Relaxed surfaces of Ba3H (P6322)

Miller indices refer to the conventional cell with roughly a = 7.5 Å, c = 7.0 Å. A slab's termination, or an adsorbate's site, needn't be the most stable one. Unless it was free, the lattice is the bulk crystal's, which may come from another functional.

A (11-20) slab with NH2 added as an adsorbate (12 Ba, 6 H and 1 N atoms), relaxed in RPBE with the first 9 atoms held:
19
Lattice="7.1826 0 0 0 13.4255 0 0 0 23.5512" pbc="T T F"
Ba 7.028 0.155 7.869
Ba 7.125 4.396 8.03
Ba 6.92 8.932 8.042
H 6.301 2.246 9.208
Ba 3.615 2.342 9.443
Ba 3.422 6.778 9.418
Ba 3.429 11.187 9.353
H 5.253 8.978 10.457
H 1.662 4.448 10.595
Ba 6.995 6.687 11.606
Ba 6.999 2.314 11.694
Ba 6.801 11.196 11.734
H 4.144 11.212 11.84
Ba 3.304 4.505 13.026
Ba 3.467 9.114 13.144
Ba 3.236 13.136 13.241
N 1.574 11.045 13.908
H 1.008 10.195 14.086
H 1.3 11.602 14.734

A (11-20) slab (12 Ba and 4 H atoms), relaxed in RPBE with the first 9 atoms held:
16
Lattice="7.1826 0 0 0 13.4255 0 0 0 23.5512" pbc="T T F"
Ba 7.028 0.155 7.869
Ba 7.125 4.396 8.03
Ba 6.92 8.932 8.042
H 6.301 2.246 9.208
Ba 3.615 2.342 9.443
Ba 3.422 6.778 9.418
Ba 3.429 11.187 9.353
H 5.253 8.978 10.457
H 1.662 4.448 10.595
Ba 7.007 6.693 11.637
Ba 6.807 11.156 11.591
Ba 7.031 2.282 11.704
H 4.178 11.241 11.846
Ba 3.339 4.532 13.002
Ba 3.484 9.064 13.046
Ba 3.462 13.326 13.18
